Relaxed structures: P21212 Pd7Se4(100) on P21/m HfS3(001)

1 cell of Pd7Se4(100) on 3 of HfS3(001), with [001] along [100]; the film is strained by +4.6% and −4.1% in the plane and +0.6% along its normal. The learned potential PET-MAD placed the film on the substrate, for up to three pairs of terminations. DFT then relaxed up to 6 Å on each side of the interface, with the rest of the substrate held and the rest of the film rigid, and the same atoms of each slab alone.

The interface (18 Hf, 28 Pd, 54 S and 16 Se atoms), relaxed in r2SCAN+rVV10:
116
Lattice="0 5.0957 0 -10.7726 0 0 0 0 51.84" pbc="T T F"
S -9.873 4.937 6.546
S -6.282 4.937 6.546
S -2.692 4.937 6.546
S -9.88 1.917 6.556
S -6.289 1.917 6.556
S -2.698 1.917 6.556
Hf -8.081 0.877 8.105
Hf -4.49 0.877 8.105
Hf -0.899 0.877 8.105
S -8.081 3.425 9.005
S -4.49 3.425 9.005
S -0.899 3.425 9.005
S -9.876 0.874 9.953
S -6.285 0.874 9.953
S -2.694 0.874 9.953
Hf -9.875 3.424 10.85
Hf -6.284 3.424 10.85
Hf -2.693 3.424 10.85
S -8.079 2.38 12.396
S -4.489 2.38 12.396
S -0.898 2.38 12.396
S -8.079 4.452 12.411
S -4.489 4.452 12.411
S -0.898 4.452 12.411
S -9.875 1.025 15.453
S -6.284 1.025 15.453
S -2.693 1.025 15.453
S -9.875 3.098 15.469
S -6.284 3.098 15.469
S -2.693 3.098 15.469
Hf -8.079 2.054 17.014
Hf -4.489 2.054 17.014
Hf -0.898 2.054 17.014
S -8.079 4.603 17.916
S -4.489 4.603 17.916
S -0.898 4.603 17.916
S -9.875 2.053 18.867
S -6.284 2.053 18.867
S -2.693 2.053 18.867
Hf -9.875 4.602 19.769
Hf -6.284 4.602 19.769
Hf -2.693 4.602 19.769
S -8.079 0.535 21.33
S -4.489 0.535 21.33
S -0.898 0.535 21.33
S -8.079 3.558 21.314
S -4.489 3.558 21.314
S -0.898 3.558 21.314
S -9.875 2.203 24.372
S -6.284 2.203 24.372
S -2.693 2.203 24.372
S -9.875 4.276 24.387
S -6.284 4.276 24.387
S -2.693 4.276 24.387
Hf -8.079 3.232 25.933
Hf -4.489 3.232 25.933
Hf -0.898 3.232 25.933
S -8.097 0.68 26.82
S -4.478 0.702 26.854
S -0.901 0.68 26.881
S -6.262 3.241 27.755
S -2.687 3.221 27.813
S -9.905 3.252 27.775
Hf -9.837 0.72 28.735
Hf -6.326 0.695 28.692
Hf -2.704 0.654 28.717
S -8.087 2.062 29.939
S -8.08 4.576 30.13
S -4.515 4.627 30.121
S -1 1.794 30.314
S -4.466 1.616 30.405
S -0.809 4.801 30.474
Pd -7.979 0.991 31.952
Pd -2.508 2.655 32.055
Se -6.631 2.898 32.782
Pd -5.022 1.076 32.944
Pd -0.522 4.225 32.897
Se -3.413 4.404 33.514
Se -9.158 0.146 33.879
Pd -8.887 2.784 33.927
Pd -2.098 1.097 34.42
Pd -6.518 4.52 34.515
Pd -4.415 2.76 34.991
Se -0.635 2.926 34.956
Pd -9.966 1.249 36.005
Se -5.913 1.153 36.086
Pd -7.564 2.859 36.43
Pd -1.23 4.619 36.637
Se -3.603 3.711 37.205
Pd -3.609 1.147 37.263
Se -9.02 4.547 37.309
Pd -6.003 4.59 37.881
Pd -10.435 2.838 38.159
Se -1.295 1.117 38.504
Pd -8.099 1.253 38.595
Pd -2.763 2.807 39.465
Se -6.66 2.97 39.559
Pd -5.082 1.194 39.911
Pd -0.69 4.545 40.174
Se -3.568 4.665 40.744
Se -9.086 0.333 40.775
Pd -9.094 2.898 40.765
Pd -6.714 4.587 41.379
Pd -2.197 1.29 41.661
Pd -4.566 2.937 42.041
Se -0.555 2.978 42.095
Se -6.111 1.264 42.933
Pd -9.887 1.123 43.017
Pd -7.819 2.862 43.371
Pd -1.319 4.743 43.677
Pd -3.672 1.322 44.158
Se -3.808 3.831 44.251
Pd -6.146 4.575 44.529
Se -8.785 4.697 44.618
Pd -10.522 2.947 44.861
Se -1.492 1.354 45.353

The strained slab of P21212 Pd7Se4(100) alone (28 Pd and 16 Se atoms), relaxed in r2SCAN+rVV10:
44
Lattice="0 5.0957 0 -10.7726 0 0 0 0 26.88" pbc="T T F"
Se -6.896 3.008 7.028
Pd -2.816 2.378 7.141
Pd -7.805 0.708 7.164
Pd -5.212 1.263 7.504
Pd -0.974 4.201 7.737
Se -3.522 4.602 7.881
Se -9.806 0.379 8.292
Pd -9.078 3.064 8.322
Pd -6.427 4.378 8.976
Pd -2.237 1.038 9.314
Pd -4.347 2.83 9.55
Se -0.7 2.838 9.741
Se -5.842 1.077 10.546
Pd -9.88 1.23 10.609
Pd -7.471 2.809 10.944
Pd -1.207 4.598 11.314
Se -3.599 3.726 11.817
Pd -3.625 1.167 11.861
Se -8.873 4.525 11.853
Pd -5.94 4.614 12.456
Pd -10.372 2.861 12.734
Se -1.232 1.14 13.079
Pd -8.036 1.276 13.17
Pd -2.701 2.83 14.039
Se -6.598 2.993 14.134
Pd -5.019 1.217 14.486
Pd -0.627 4.569 14.749
Se -9.023 0.356 15.35
Pd -9.031 2.922 15.34
Se -3.505 4.689 15.319
Pd -6.651 4.61 15.954
Pd -2.134 1.314 16.236
Pd -4.504 2.96 16.616
Se -0.493 3.001 16.67
Se -6.048 1.287 17.508
Pd -9.824 1.147 17.591
Pd -7.756 2.885 17.945
Pd -1.257 4.766 18.252
Pd -3.609 1.346 18.733
Se -3.746 3.855 18.826
Pd -6.083 4.599 19.103
Se -8.722 4.72 19.193
Pd -10.459 2.97 19.436
Se -1.429 1.377 19.927

The interface (18 Hf, 28 Pd, 54 S and 16 Se atoms), relaxed in r2SCAN+rVV10:
116
Lattice="0 5.0957 0 -10.7726 0 0 0 0 51.84" pbc="T T F"
S -9.88 1.917 6.568
S -6.289 1.917 6.568
S -2.698 1.917 6.568
S -9.873 4.937 6.559
S -6.282 4.937 6.559
S -2.692 4.937 6.559
Hf -8.081 0.877 8.117
Hf -4.49 0.877 8.117
Hf -0.899 0.877 8.117
S -8.081 3.425 9.018
S -4.49 3.425 9.018
S -0.899 3.425 9.018
S -9.876 0.874 9.966
S -6.285 0.874 9.966
S -2.694 0.874 9.966
Hf -9.875 3.424 10.863
Hf -6.284 3.424 10.863
Hf -2.693 3.424 10.863
S -8.079 2.38 12.408
S -4.489 2.38 12.408
S -0.898 2.38 12.408
S -8.079 4.452 12.424
S -4.489 4.452 12.424
S -0.898 4.452 12.424
S -9.875 1.025 15.466
S -6.284 1.025 15.466
S -2.693 1.025 15.466
S -9.875 3.098 15.481
S -6.284 3.098 15.481
S -2.693 3.098 15.481
Hf -8.079 2.054 17.027
Hf -4.489 2.054 17.027
Hf -0.898 2.054 17.027
S -8.079 4.603 17.928
S -4.489 4.603 17.928
S -0.898 4.603 17.928
S -9.875 2.053 18.88
S -6.284 2.053 18.88
S -2.693 2.053 18.88
Hf -9.875 4.602 19.781
Hf -6.284 4.602 19.781
Hf -2.693 4.602 19.781
S -8.079 0.535 21.342
S -4.489 0.535 21.342
S -0.898 0.535 21.342
S -8.079 3.558 21.327
S -4.489 3.558 21.327
S -0.898 3.558 21.327
S -9.875 2.203 24.384
S -6.284 2.203 24.384
S -2.693 2.203 24.384
S -9.875 4.276 24.4
S -6.284 4.276 24.4
S -2.693 4.276 24.4
Hf -8.079 3.232 25.945
Hf -4.489 3.232 25.945
Hf -0.898 3.232 25.945
S -8.081 0.674 26.841
S -4.477 0.687 26.846
S -0.911 0.677 26.851
S -9.883 3.234 27.801
S -6.281 3.239 27.798
S -2.689 3.221 27.812
Hf -9.885 0.676 28.692
Hf -6.274 0.691 28.69
Hf -2.705 0.659 28.72
S -8.088 1.85 30.068
S -0.865 1.77 30.221
S -4.506 4.721 30.242
S -4.467 1.705 30.26
S -0.881 4.75 30.389
S -8.102 4.89 30.393
Pd -0.298 3.11 32.116
Se -6.529 2.933 32.689
Pd -8.344 4.566 32.792
Pd -2.124 1.226 33.223
Se -9.968 1.269 33.416
Se -4.388 0.37 33.753
Pd -4.391 2.925 33.917
Pd -6.889 1.233 34.298
Pd -0.43 4.573 34.447
Pd -8.964 2.947 34.863
Se -2.015 2.871 34.988
Se -7.519 4.633 35.913
Pd -3.508 4.588 35.931
Pd -5.91 2.902 36.306
Pd -1.403 1.127 36.573
Se -9.802 2.029 37.121
Pd -9.801 4.592 37.126
Se -4.487 1.227 37.237
Pd -7.432 1.136 37.778
Pd -3.007 2.889 38.053
Se -1.379 4.613 38.396
Pd -5.342 4.471 38.493
Pd -10.682 2.926 39.357
Se -6.786 2.761 39.459
Pd -8.366 4.535 39.804
Pd -1.978 1.183 40.067
Se -9.886 1.065 40.642
Se -4.316 0.281 40.686
Pd -4.33 2.824 40.652
Pd -6.726 1.103 41.226
Pd -0.475 4.441 41.575
Pd -8.862 2.791 41.934
Se -2.115 2.754 42.005
Se -7.364 4.506 42.84
Pd -3.53 4.607 42.948
Pd -5.725 2.804 43.102
Pd -1.317 1.029 43.606
Pd -9.734 4.431 44.062
Se -9.585 1.913 44.159
Pd -7.259 1.104 44.556
Se -4.592 1.198 44.571
Pd -2.775 2.852 44.889
Pd -5.173 4.088 45.322
Se -1.083 4.484 45.332

The strained slab of P21212 Pd7Se4(100) alone (28 Pd and 16 Se atoms), relaxed in r2SCAN+rVV10:
44
Lattice="0 5.0957 0 -10.7726 0 0 0 0 25.92" pbc="T T F"
Se -6.544 2.856 6.479
Pd -10.691 3.181 6.57
Pd -8.239 4.507 6.905
Pd -1.988 1.304 7.259
Se -9.939 1.096 7.427
Se -4.27 0.37 7.735
Pd -4.491 2.954 7.834
Pd -6.825 1.234 8.236
Pd -0.466 4.611 8.695
Pd -8.946 2.868 8.912
Se -2.055 2.874 9.062
Se -7.51 4.652 9.911
Pd -3.579 4.556 9.961
Pd -5.935 2.896 10.321
Pd -1.456 1.139 10.651
Se -9.804 2.006 11.149
Pd -9.777 4.562 11.185
Se -4.52 1.22 11.264
Pd -7.453 1.124 11.814
Pd -3.029 2.877 12.09
Se -1.4 4.601 12.433
Pd -5.363 4.459 12.53
Pd -10.703 2.914 13.394
Se -6.807 2.749 13.496
Pd -8.387 4.523 13.841
Pd -2 1.172 14.104
Se -4.338 0.269 14.722
Se -9.907 1.053 14.678
Pd -4.351 2.812 14.689
Pd -6.747 1.091 15.263
Pd -0.496 4.429 15.612
Se -2.136 2.742 16.041
Pd -8.883 2.779 15.971
Se -7.385 4.494 16.877
Pd -3.551 4.596 16.985
Pd -5.746 2.792 17.139
Pd -1.339 1.018 17.643
Pd -9.755 4.419 18.099
Se -9.606 1.901 18.196
Pd -7.281 1.092 18.593
Se -4.614 1.186 18.608
Pd -2.796 2.84 18.926
Pd -5.194 4.076 19.359
Se -1.105 4.472 19.369

The interface (18 Hf, 28 Pd, 54 S and 16 Se atoms), relaxed in r2SCAN+rVV10:
116
Lattice="0 5.0957 0 -10.7726 0 0 0 0 53.76" pbc="T T F"
S -9.88 1.917 7.315
S -6.289 1.917 7.315
S -2.698 1.917 7.315
S -9.873 4.937 7.305
S -6.282 4.937 7.305
S -2.692 4.937 7.305
Hf -8.081 0.877 8.864
Hf -4.49 0.877 8.864
Hf -0.899 0.877 8.864
S -8.081 3.425 9.765
S -4.49 3.425 9.765
S -0.899 3.425 9.765
S -9.876 0.874 10.713
S -6.285 0.874 10.713
S -2.694 0.874 10.713
Hf -9.875 3.424 11.61
Hf -6.284 3.424 11.61
Hf -2.693 3.424 11.61
S -8.079 2.38 13.155
S -4.489 2.38 13.155
S -0.898 2.38 13.155
S -8.079 4.452 13.171
S -4.489 4.452 13.171
S -0.898 4.452 13.171
S -9.875 1.025 16.213
S -6.284 1.025 16.213
S -2.693 1.025 16.213
S -9.875 3.098 16.228
S -6.284 3.098 16.228
S -2.693 3.098 16.228
Hf -8.079 2.054 17.774
Hf -4.489 2.054 17.774
Hf -0.898 2.054 17.774
S -8.079 4.603 18.675
S -4.489 4.603 18.675
S -0.898 4.603 18.675
S -9.875 2.053 19.627
S -6.284 2.053 19.627
S -2.693 2.053 19.627
Hf -9.875 4.602 20.528
Hf -6.284 4.602 20.528
Hf -2.693 4.602 20.528
S -8.079 0.535 22.089
S -4.489 0.535 22.089
S -0.898 0.535 22.089
S -8.079 3.558 22.074
S -4.489 3.558 22.074
S -0.898 3.558 22.074
S -9.875 2.203 25.131
S -6.284 2.203 25.131
S -2.693 2.203 25.131
S -9.875 4.276 25.147
S -6.284 4.276 25.147
S -2.693 4.276 25.147
Hf -8.079 3.232 26.692
Hf -4.489 3.232 26.692
Hf -0.898 3.232 26.692
S -8.067 0.695 27.608
S -4.513 0.691 27.593
S -0.882 0.684 27.575
S -2.69 3.209 28.533
S -9.866 3.244 28.552
S -6.296 3.23 28.567
Hf -2.683 0.65 29.41
Hf -9.872 0.716 29.452
Hf -6.289 0.698 29.483
S -4.494 4.589 30.813
S -0.841 4.716 30.922
S -0.938 1.698 30.987
S -8.085 4.728 31.005
S -4.447 1.57 31.129
S -8.144 1.712 31.206
Pd -4.045 1.513 33.511
Pd -8.441 2.795 33.457
Se -2.57 4.627 33.503
Se -5.811 3.091 33.979
Se -10.754 1.998 34.268
Pd -0.206 4.59 34.326
Pd -6.847 1.174 35.006
Pd -2.411 2.861 35.085
Se -8.419 4.442 35.317
Pd -4.558 4.628 35.417
Pd -9.855 1.052 36.387
Se -3.082 1.116 36.602
Pd -1.421 4.529 36.956
Pd -7.852 2.834 37.081
Se -5.477 3.725 37.648
Pd -5.421 1.178 37.674
Se -10.698 2.845 37.748
Pd -3.047 2.803 38.359
Pd -9.356 4.616 38.607
Pd -0.918 1.102 39.047
Se -7.728 1.244 38.95
Pd -6.258 4.652 39.912
Se -2.362 4.487 40.013
Pd -3.942 1.166 40.359
Pd -8.327 2.91 40.621
Se -10.728 1.998 41.224
Se -5.374 2.857 41.239
Pd -10.752 4.529 41.231
Pd -2.326 2.853 41.847
Pd -6.796 1.144 42.141
Se -8.407 4.496 42.47
Pd -4.429 4.655 42.534
Pd -9.82 1.186 43.385
Se -2.884 1.167 43.518
Pd -1.247 4.52 43.816
Pd -7.819 2.882 44.229
Se -5.333 3.712 44.651
Pd -5.422 1.14 44.76
Se -10.459 3.08 44.916
Pd -3.056 2.946 45.093
Pd -9.236 5.039 45.69
Pd -0.932 1.274 45.766
Se -7.411 1.502 46.303
Pd -6.825 4.141 46.507

The strained slab of P21212 Pd7Se4(100) alone (28 Pd and 16 Se atoms), relaxed in r2SCAN+rVV10:
44
Lattice="0 5.0957 0 -10.7726 0 0 0 0 26.88" pbc="T T F"
Se -2.278 4.702 6.742
Pd -3.982 1.268 7.162
Se -5.705 3.036 7.491
Pd -8.401 2.887 7.553
Se -10.734 2.129 7.908
Pd -0.134 4.717 7.971
Pd -2.473 3.005 8.435
Pd -6.707 1.199 8.717
Pd -4.594 4.614 9.044
Se -8.351 4.636 9.181
Pd -9.924 1.178 10.082
Se -3.111 1.25 10.058
Pd -1.507 4.612 10.472
Pd -7.81 2.862 10.749
Pd -5.374 1.193 11.32
Se -5.401 3.729 11.285
Se -0.083 2.938 11.397
Pd -3.025 2.817 11.938
Pd -9.387 4.611 12.222
Se -7.759 1.24 12.566
Pd -0.949 1.098 12.662
Pd -6.288 4.648 13.527
Se -2.393 4.483 13.628
Pd -3.972 1.162 13.974
Pd -8.358 2.906 14.236
Se -10.758 1.994 14.839
Pd -0.01 4.524 14.846
Se -5.405 2.853 14.854
Pd -2.356 2.849 15.462
Pd -6.827 1.14 15.756
Se -8.438 4.491 16.085
Pd -4.459 4.651 16.149
Pd -9.851 1.182 17
Se -2.915 1.163 17.133
Pd -1.278 4.516 17.431
Pd -7.85 2.878 17.844
Se -5.364 3.708 18.266
Pd -5.453 1.136 18.375
Se -10.49 3.076 18.531
Pd -3.086 2.942 18.708
Pd -9.267 5.035 19.305
Pd -0.962 1.27 19.381
Se -7.442 1.498 19.918
Pd -6.855 4.137 20.122
